Relaxed surfaces of Ag2MgSiTeS3 (Cm)

Miller indices refer to the conventional cell with roughly a = 8.1 Å, b = 7.9 Å, c = 7.0 Å, beta = 123.9°. A slab's termination, or an adsorbate's site, needn't be the most stable one. Unless it was free, the lattice is the bulk crystal's, which may come from another functional.

A (001) slab (6 Ag, 3 Mg, 9 S, 3 Si and 3 Te atoms), relaxed in r2SCAN with the first 13 atoms held:
24
Lattice="5.6561 0 0 -0.2179 5.6519 0 0 0 32.1975" pbc="T T F"
Te -0.094 5.533 11.519
Ag 1.519 1.708 13.133
Ag 3.79 4.068 13.133
S 2.94 0.204 14.626
S 5.348 2.706 14.626
Mg 1.127 4.357 15.846
Si 4.207 1.394 15.897
S 5.474 0.175 17.102
Te 2.789 2.758 17.452
Ag 1.018 1.293 19.065
Ag 4.185 4.585 19.065
S -0.051 3.081 20.558
S 2.358 5.584 20.558
Ag 1.339 1.341 8.232
S -0.087 3.159 8.638
S 2.656 5.267 8.643
Mg 4.125 1.475 9.89
Si 1.315 4.176 9.939
S 2.558 2.924 11.162
Mg 4.081 1.504 21.825
Si 1.249 4.245 21.818
S 2.738 3.259 22.978
Te 5.294 5.269 23.518
Ag 1.372 1.622 23.913

A (010) slab (6 Ag, 3 Mg, 9 S, 3 Si and 3 Te atoms), relaxed in r2SCAN with the first 8 atoms held:
24
Lattice="7.1561 0 0 -2.5976 6.7577 0 0 0 25.7164" pbc="T T F"
S 2.379 0.869 11.122
Ag 4.544 6.749 11.221
Si 3.482 0.231 12.858
S 5.464 1.014 12.858
Mg 5.608 3.474 12.858
Te 1.073 4.489 12.858
Ag 4.544 6.749 14.496
S 2.379 0.869 14.595
S 4.901 4.247 7.1
Ag 2.665 3.97 7.721
Te 6.161 1.009 8.668
Si 5.75 3.509 8.833
S 0.628 4.356 8.863
Mg 1.22 6.615 9.463
Ag 2.346 3.433 10.594
S 4.771 4.192 10.669
S 4.771 4.192 15.048
Ag 2.346 3.433 15.122
Mg 1.22 6.615 16.253
Si 5.75 3.509 16.884
S 0.628 4.356 16.853
Te 6.161 1.009 17.048
Ag 2.665 3.97 17.995
S 4.901 4.247 18.616

A (001) slab (6 Ag, 3 Mg, 9 S, 3 Si and 3 Te atoms), relaxed in r2SCAN with the first 11 atoms held:
24
Lattice="5.6561 0 0 -0.2179 5.6519 0 0 0 30.5841" pbc="T T F"
Te -0.094 5.533 11.519
Ag 1.519 1.708 13.133
Ag 3.79 4.068 13.133
S 2.94 0.204 14.626
S 5.348 2.706 14.626
Mg 1.127 4.357 15.846
Si 4.207 1.394 15.897
S 5.474 0.175 17.102
Te 2.789 2.758 17.452
Ag 1.018 1.293 19.065
Ag 4.185 4.585 19.065
Ag 0.891 1.019 7.42
Ag 4.455 4.722 7.42
S 0.068 2.978 8.641
S 2.465 5.469 8.641
Mg 4.138 1.461 9.876
Si 1.322 4.171 9.969
S 2.601 2.939 11.129
S -0.052 3.074 20.507
S 2.364 5.586 20.507
Mg 3.995 1.598 21.804
Si 1.257 4.233 21.797
S 2.475 3.061 23.039
Te -0.168 5.604 23.356

A (111) slab (8 Ag, 4 Mg, 12 S, 4 Si and 4 Te atoms), relaxed in r2SCAN with the first 14 atoms held:
32
Lattice="5.6561 0 0 2.5545 10.3054 0 0 0 26.5247" pbc="T T F"
Si 4.115 2.8 10.738
S 2.974 0.995 11.022
Ag 7.086 9.328 11.459
Te 5.315 7.201 11.935
Mg 1.321 4.969 12.327
S 5.382 3.041 12.463
Ag 1.147 0.952 12.818
S 2.63 9.112 13.707
Si 3.897 7.421 13.992
S 2.756 5.616 14.275
Ag 4.314 3.644 14.713
Te 2.542 1.517 15.188
Mg 6.759 9.591 15.58
S 5.164 7.663 15.716
S 5.533 10.048 7.294
S 5.901 6.586 7.5
Si 6.51 8.459 8.067
Te 5.273 2.492 8.533
Ag 6.811 4.712 8.816
Mg 1.464 0.469 9.083
S 2.568 8.629 9.257
Ag 4.224 6.572 9.413
S 2.935 4.574 10.517
Ag 7.098 5.829 16.544
S 5.523 3.534 16.927
Si 1.029 1.747 17.211
S 2.633 10.122 17.472
Ag 3.681 7.427 17.588
Mg 3.433 4.025 18.265
Ag 3.846 0.624 18.623
S 2.06 2.098 19.054
Te 2.097 6.173 19.217

A (110) slab (12 Ag, 6 Mg, 18 S, 6 Si and 6 Te atoms), relaxed in r2SCAN with the first 22 atoms held:
48
Lattice="7.1119 0 0 2.7023 10.4172 0 0 0 29.7587" pbc="T T F"
S 2.176 1.218 11.48
S 7.083 6.427 11.48
Mg 4.4 0.429 12.32
Mg 2.195 5.637 12.32
Te 5.715 2.79 13.088
Te 3.51 7.999 13.088
Ag 1.211 1.97 13.732
Ag 6.118 7.179 13.732
S 2.381 4.157 14.332
S 7.288 9.365 14.332
Si 4.398 3.772 14.982
Si 9.305 8.98 14.982
S 0.478 0.357 15.576
S 5.385 5.565 15.576
Ag 3.017 0.269 15.869
Ag 7.924 5.477 15.869
S 4.296 2.352 16.599
S 2.091 7.561 16.599
Mg 6.52 1.563 17.439
Mg 4.315 6.771 17.439
Te 7.835 3.924 18.208
Te 5.63 9.133 18.208
Te 3.438 1.997 7.697
Te 8.07 7.253 7.652
Mg 6.682 9.794 8.09
Ag 5.791 1.597 9.024
Ag 3.25 6.575 8.967
S 7.517 3.272 9.083
S 5.074 8.316 9.268
Si 2.262 2.696 9.865
Si 7.064 7.768 9.872
S 3.323 4.511 10.442
S 8.042 9.691 10.37
Ag 5.866 4.222 10.706
Ag 3.456 9.608 10.801
Ag 3.24 2.988 18.894
Ag 8.193 8.189 18.966
S 6.661 0.055 19.385
S 4.598 5.422 19.52
Si 4.253 10.247 20.171
Si 6.589 4.634 20.27
Mg 5.651 7.544 20.546
Ag 5.063 1.546 20.695
Ag 2.887 6.861 20.825
S 2.6 1.489 20.851
S 7.642 6.399 21.009
S 6.296 3.373 21.819
S 4.104 8.853 21.778
